Relaxed point defects in GaSbO3 (R-3)

Each is one defect in a periodic cell, named by the atoms that it adds and removes. Nearby atoms may have rearranged, and its site needn't be the most stable one. Unless it was free, the lattice is the bulk crystal's, which may come from another functional.

Sb in place of one O atom (Ga12O35Sb13, charge +2, atomic moments summing to 0.6 μB), loosely relaxed in r2SCAN+rVV10:
60
Lattice="5.0068 -8.672 0 -2.5034 -7.2266 6.7479 -7.5101 -1.4453 -6.7479" pbc="T T T"
Sb -5.081 -3.021 -5.465
Sb -2.612 -7.205 -5.408
O -1.734 -8.705 -4.469
O -6.797 -2.898 -4.497
O -4.206 -10.058 -4.392
O -4.32 -7.245 -4.412
O -6.622 -5.724 -4.424
O -4.133 -4.393 -4.418
Ga -0.078 -8.671 -3.477
Ga -2.54 -10.119 -3.351
Ga -7.516 -4.326 -3.368
Ga -4.998 -5.776 -3.31
Ga -2.49 -4.329 -3.316
Ga -5.027 -8.687 -3.244
O 1.66 -8.763 -2.495
O -0.852 -10.072 -2.351
O -3.243 -2.8 -2.369
O -3.295 -11.582 -2.266
O -0.738 -7.248 -2.312
O -8.404 -5.759 -2.327
O -5.878 -4.365 -2.269
O -0.838 -4.436 -2.276
O -5.923 -10.093 -2.177
O -3.369 -8.73 -2.225
O -5.774 -7.208 -2.169
O -3.359 -5.714 -2.223
Sb 0.043 -11.526 -1.367
Sb -5.031 -11.659 -1.318
Sb -7.516 -7.157 -1.295
Sb -2.449 -7.232 -1.313
Sb 0.351 -3.462 -1.057
Sb -5.092 -5.734 1.183
Sb -2.511 -10.14 1.299
Sb 2.468 -10.077 1.346
Sb 0.186 -5.821 1.329
O -6.768 -8.618 2.054
O -4.177 -7.338 2.061
O -1.664 -5.692 2.074
O -1.782 -14.467 2.173
O 0.865 -12.987 2.171
O -1.647 -11.646 2.21
O 3.379 -11.591 2.227
O -4.195 -12.944 2.29
O 0.721 -10.095 2.253
O -4.17 -10.101 2.357
O -1.705 -8.688 2.408
O 0.785 -7.263 2.521
Ga -2.504 -7.096 2.941
Ga -5.188 -8.682 3.069
Ga -2.536 -13.036 3.295
Ga 2.522 -12.988 3.253
Ga 0.016 -11.611 3.269
Ga -0.027 -8.737 3.461
O 1.706 -14.556 4.228
O -0.879 -12.974 4.369
O 1.641 -11.68 4.379
O -0.684 -10.237 4.479
O -1.077 -7.315 4.52
Sb -0.025 -14.508 5.26
Sb -2.497 -7.815 6.059

Sb in place of one O atom (Ga12O35Sb13, charge +4, atomic moments summing to 0.6 μB), loosely relaxed in r2SCAN+rVV10:
60
Lattice="5.0068 -8.672 0 -2.5034 -7.2266 6.7479 -7.5101 -1.4453 -6.7479" pbc="T T T"
Sb -2.34 -10.08 -6.125
O -1.797 -8.684 -4.72
O -6.794 -2.787 -4.648
O -4.065 -10.097 -4.456
O -4.325 -7.186 -4.451
O -6.659 -5.69 -4.454
O -4.108 -4.41 -4.448
Ga -0.054 -8.674 -3.516
Ga -7.568 -4.358 -3.372
Ga -5.028 -8.641 -3.328
Ga -5.04 -5.748 -3.317
Ga -2.501 -4.291 -3.291
Ga -2.596 -10.139 -3.095
O -0.831 -7.257 -2.488
O -0.861 -10.041 -2.4
O 1.636 -8.734 -2.414
O -5.892 -4.278 -2.378
O -5.854 -10.089 -2.303
O -3.389 -8.66 -2.266
O -8.421 -5.74 -2.286
O -0.845 -4.504 -2.287
O -3.256 -2.78 -2.338
O -3.296 -11.629 -2.214
O -5.805 -7.203 -2.245
O -3.388 -5.682 -2.247
Sb 0.022 -11.515 -1.371
Sb 2.458 -7.297 -1.356
Sb -5.08 -11.618 -1.315
Sb -7.542 -7.222 -1.332
Sb -2.444 -7.167 -1.342
Sb 0.604 -3.92 -1.145
Sb -5.217 -14.172 1.231
Sb -7.387 -10.251 1.171
Sb -5.002 -5.788 1.248
Sb 2.438 -10.15 1.298
Sb -2.521 -10.088 1.333
Sb 0.061 -5.806 1.373
O -6.728 -8.61 2.08
O -1.727 -14.465 2.21
O -4.201 -12.855 2.224
O -1.642 -11.632 2.218
O 0.721 -10.075 2.213
O -4.123 -7.32 2.233
O -1.74 -5.702 2.176
O 0.827 -13.018 2.31
O 3.332 -11.597 2.276
O 0.865 -7.308 2.339
O -4.186 -10.081 2.392
O -1.72 -8.669 2.446
Ga -5.166 -8.653 3.139
Ga -2.556 -13.035 3.194
Ga 0.025 -11.548 3.224
Ga -2.455 -7.104 3.189
Ga 2.486 -12.999 3.372
Ga -0.022 -8.67 3.434
O 1.69 -14.545 4.439
O 1.593 -11.651 4.424
O -0.681 -10.192 4.446
O -0.946 -7.265 4.437
O -0.982 -12.812 4.594

Sb in place of one O atom (Ga12O35Sb13, charge -2, atomic moments summing to 0.5 μB), loosely relaxed in r2SCAN+rVV10:
60
Lattice="5.0068 -8.672 0 -2.5034 -7.2266 6.7479 -7.5101 -1.4453 -6.7479" pbc="T T T"
O -4.191 -10.106 -4.476
O -1.679 -8.695 -4.502
O -4.23 -7.215 -4.485
O -6.696 -2.903 -4.469
O -6.674 -5.808 -4.431
O -4.112 -4.355 -4.419
Ga -2.524 -10.138 -3.451
Ga -5.013 -8.682 -3.398
Ga -0.051 -8.664 -3.426
Ga -4.99 -5.767 -3.4
Ga -7.504 -4.336 -3.421
Ga -2.482 -4.301 -3.279
O -3.261 -11.563 -2.304
O -0.903 -10.044 -2.29
O -3.366 -8.737 -2.331
O 1.584 -8.68 -2.31
O -5.704 -7.215 -2.266
O -0.795 -7.247 -2.299
O -8.391 -5.686 -2.304
O -5.879 -4.396 -2.29
O -5.857 -10.043 -2.233
O -3.369 -5.721 -2.244
O -0.839 -4.441 -2.234
O -3.285 -2.832 -2.233
Sb -4.987 -11.567 -1.335
Sb -0.043 -11.542 -1.332
Sb -2.514 -7.257 -1.34
Sb -7.455 -7.158 -1.324
Sb 2.516 -7.218 -1.309
Sb 0.417 -3.448 -0.85
Sb -7.539 -10.179 1.165
Sb 2.394 -10.115 1.229
Sb -5.022 -14.408 1.291
Sb -0.039 -5.853 1.311
Sb -5.036 -5.756 1.319
Sb -2.525 -10.064 1.398
O -1.77 -14.422 2.248
O 0.836 -12.89 2.199
O -1.673 -11.617 2.241
O 3.377 -11.577 2.201
O 0.912 -7.333 2.242
O -1.812 -5.744 2.215
O -4.167 -12.925 2.293
O 0.674 -10.079 2.331
O -6.704 -8.607 2.265
O -4.171 -7.27 2.304
O -1.688 -8.586 2.38
O -4.189 -10.036 2.452
Ga 2.508 -12.932 3.291
Ga -5.134 -8.621 3.34
Ga -2.532 -12.99 3.384
Ga -0.019 -11.542 3.358
Ga -0.005 -8.675 3.431
Ga -2.523 -7.149 3.42
O -0.707 -7.089 4.268
O 1.659 -14.285 4.36
O -0.873 -12.96 4.417
O 1.659 -11.576 4.415
O -0.745 -10.162 4.478
Sb -2.894 -8.089 5.951

Sb in place of one Ga atom (Ga27O84Sb29, charge +2), relaxed in r2SCAN+rVV10:
140
Lattice="10.0135 8.672 0 -2.5034 13.0079 0 2.5034 7.2266 13.4958" pbc="T T T"
Sb -0.038 2.965 1.295
Sb 2.505 7.227 1.304
Sb 7.466 7.16 1.29
Sb 0.086 11.562 1.291
Sb 4.986 11.58 1.314
Sb 2.527 15.907 1.314
Sb 7.505 15.87 1.309
O 0.859 4.391 2.282
O 3.369 5.732 2.274
O 0.778 7.224 2.275
O 5.783 7.221 2.28
O 3.366 8.723 2.276
O 8.374 8.731 2.27
O 0.872 10.07 2.278
O 5.855 10.058 2.264
O 3.259 11.57 2.286
O 8.292 11.562 2.311
O 0.859 13.055 2.314
O 5.871 13.053 2.296
O -1.632 14.4 2.272
O 3.361 14.405 2.296
O 8.379 14.381 2.281
O 0.776 15.918 2.266
O 5.788 15.902 2.293
O 3.383 17.409 2.282
O 8.392 17.383 2.258
O 5.87 18.744 2.303
O 8.282 20.232 2.268
Ga 2.509 4.36 3.365
Ga -0.001 5.797 3.375
Ga 4.994 5.772 3.373
Ga 0.019 8.655 3.361
Ga 4.985 8.666 3.364
Ga 2.518 10.11 3.376
Ga 7.42 10.167 3.373
Ga 2.524 13.008 3.397
Ga 7.499 13.027 3.394
Ga 0.088 14.508 3.375
Ga 5.006 14.454 3.382
Ga 4.997 17.325 3.39
Ga 7.514 18.685 3.363
Sb 7.51 21.68 3.373
O 6.656 8.718 4.441
O -0.785 15.894 4.442
O 9.15 18.748 4.434
O 1.632 5.725 4.467
O 4.242 7.223 4.465
O 1.638 8.733 4.468
O 4.152 10.068 4.463
O 9.14 10.064 4.472
O 1.731 11.551 4.477
O 6.743 11.572 4.493
O -0.861 13.068 4.474
O 4.147 13.062 4.48
O 9.157 13.068 4.477
O 1.643 14.393 4.496
O 6.643 14.406 4.476
O 4.232 15.895 4.476
O 9.233 15.906 4.459
O 1.637 17.389 4.463
O 6.637 17.399 4.488
O 4.133 18.741 4.472
O 6.741 20.224 4.467
Sb 2.505 7.227 5.426
Sb 4.995 11.564 5.45
Sb 2.513 15.911 5.449
Sb 7.516 15.889 5.447
Sb 0.041 11.494 5.457
Sb 10.048 11.632 5.458
Sb 4.931 20.229 5.456
Sb 5.004 8.671 8.09
Sb 2.508 13.009 8.082
Sb 7.508 13.012 8.083
Sb 5.007 17.344 8.085
Sb 10.016 17.34 8.089
Sb 0.001 17.351 8.089
Sb 7.507 21.679 8.092
O 3.274 8.673 9.034
O 0.87 10.174 9.026
O 5.872 10.173 9.029
O 3.369 11.505 9.027
O 8.375 11.507 9.022
O 0.771 13.009 9.021
O 5.776 13.01 9.024
O 10.781 13.011 9.027
O 3.372 14.511 9.023
O 8.38 14.509 9.03
O 0.867 15.845 9.023
O 5.874 15.842 9.023
O 10.881 15.841 9.033
O 3.274 17.348 9.03
O 8.282 17.345 9.028
O 0.869 18.847 9.034
O 5.874 18.847 9.027
O 3.371 20.176 9.029
O 8.38 20.175 9.019
O 5.772 21.68 9.023
O 8.377 23.185 9.017
Ga 2.504 7.227 10.129
Ga 2.503 10.12 10.124
Ga 5.006 11.564 10.118
Ga 5.007 14.454 10.117
Ga 10.013 14.452 10.126
Ga 2.504 15.9 10.116
Ga 7.51 15.898 10.117
Ga 2.507 18.789 10.127
Ga 7.511 18.79 10.119
Ga 5.008 20.233 10.127
Ga 10.017 20.236 10.119
Ga 5.005 23.127 10.119
Ga 10.015 23.125 10.112
Ga 7.507 24.571 10.119
O 1.734 8.673 11.22
O 4.139 10.179 11.221
O 1.635 11.508 11.218
O 6.641 11.508 11.212
O 4.237 13.009 11.211
O 9.245 13.005 11.219
O 1.637 14.512 11.21
O 6.643 14.511 11.212
O 11.65 14.51 11.222
O 4.14 15.842 11.211
O 9.144 15.841 11.22
O 1.737 17.342 11.219
O 6.742 17.342 11.212
O 4.142 18.847 11.224
O 9.147 18.848 11.214
O 1.638 20.178 11.222
O 6.646 20.181 11.211
O 4.238 21.681 11.215
O 9.243 21.681 11.205
O 6.644 23.181 11.209
O 9.146 24.513 11.209
Sb 2.505 13.014 12.153
Sb 7.505 13.008 12.154
Sb 5.011 17.338 12.156
Sb 10.01 17.346 12.154
Sb 2.506 21.685 12.155
Sb 7.513 21.682 12.156
Sb 10.015 26.009 12.153
